Relaxed structures: GdNi2O4

One point defect at a time was put into GdNi2O4: O vacancy; Ni-on-Gd antisite; O interstitial. The perfect cell has 28 atoms. Its lattice was held, and the atoms relaxed.

A neutral O vacancy in GdNi2O4 (I41/a), 28-atom cell, spin-polarized, relaxed in PBEsol:
27
Lattice="2.7862 2.7862 4.7579 -2.7862 -2.7862 4.7579 5.5723 -5.5723 0" pbc="T T T"
O 4.392 -6.435 1.847
O 1.153 0.943 2.065
Gd 0.025 -2.807 2.391
O 3.625 -3.997 2.804
O 1.992 -1.565 2.824
Ni 4.237 -5.571 3.538
Ni 1.334 0.001 3.638
Ni 4.177 0.007 3.575
O 0.833 -3.995 4.273
O -0.823 -1.596 4.335
O 4.77 -1.627 4.256
Gd 2.788 -2.764 4.724
Gd -2.713 -2.753 4.8
O 1.591 -6.393 5.2
O 4.004 -4.739 5.165
O 3.986 0.799 5.237
O 1.537 -0.794 5.264
Ni 5.594 -4.336 5.949
Ni 0 -4.151 5.931
Ni 5.59 -1.454 5.914
Ni -0.029 -1.362 6.02
O 1.578 -3.527 6.638
O 4 -2.009 6.643
Gd 2.711 -5.483 7.049
O 4.721 -4.434 7.64
O 0.801 -1.171 7.664
Ni 4.179 -2.813 8.301

A neutral Ni-on-Gd antisite in GdNi2O4 (I41/a), 28-atom cell, spin-polarized, relaxed in PBEsol:
{"group": "C2", "cell": {"a": 7.88, "b": 9.516, "c": 7.88, "beta": 90.0}, "sites": [["Gd", "2a", 0, 0.9979, 0], ["Gd", "4c", 0.2491, 0.2509, 0.2549], ["Ni", "2b", 0, 0.5487, 0.5], ["Ni", "4c", 0.1198, 0.3754, 0.8705], ["Ni", "4c", 0.1259, 0.6234, 0.1315], ["Ni", "4c", 0.1297, 0.12, 0.6248], ["Ni", "4c", 0.141, 0.8734, 0.3779], ["O", "4c", 0.0291, 0.1989, 0.816], ["O", "4c", 0.0362, 0.7022, 0.3236], ["O", "4c", 0.0577, 0.9495, 0.7098], ["O", "4c", 0.064, 0.4558, 0.2339], ["O", "4c", 0.1785, 0.2888, 0.5376], ["O", "4c", 0.1862, 0.7969, 0.0339], ["O", "4c", 0.2119, 0.5472, 0.9335], ["O", "4c", 0.25, 0.5442, 0.5566]]}

A neutral O interstitial in GdNi2O4 (I41/a), 28-atom cell, spin-polarized, relaxed in PBEsol:
29
Lattice="2.7862 2.7862 4.7579 -2.7862 -2.7862 4.7579 5.5723 -5.5723 0" pbc="T T T"
Gd 5.535 -5.569 0.112
Ni 2.826 -4.144 1.191
O 4.344 -6.409 1.983
O 1.055 0.895 1.99
O 2.607 -1.562 2.741
O 3.653 -3.994 2.849
O 1.261 -1.433 3.06
Ni 1.429 -5.547 3.547
Ni 4.158 -5.575 3.615
Ni 1.073 0.199 3.702
O 0.924 -3.909 4.164
O 4.811 -1.5 4.299
O 6.294 -3.749 4.379
O -0.925 -1.604 4.365
Gd 2.857 -2.75 4.736
O 1.597 -6.29 5.233
O 3.962 -4.712 5.248
O 4.116 0.861 5.249
O 1.423 -0.698 5.293
Ni 0.206 -4.06 5.805
Ni 5.526 -4.091 6.006
Ni -0.117 -1.413 6.014
O 1.754 -3.427 6.606
O 4.033 -1.962 6.639
Gd 2.772 -5.469 7.144
Gd 2.587 -0.138 7.13
O 4.764 -4.371 7.653
O 0.648 -1.222 7.692
Ni 1.446 -2.726 8.344
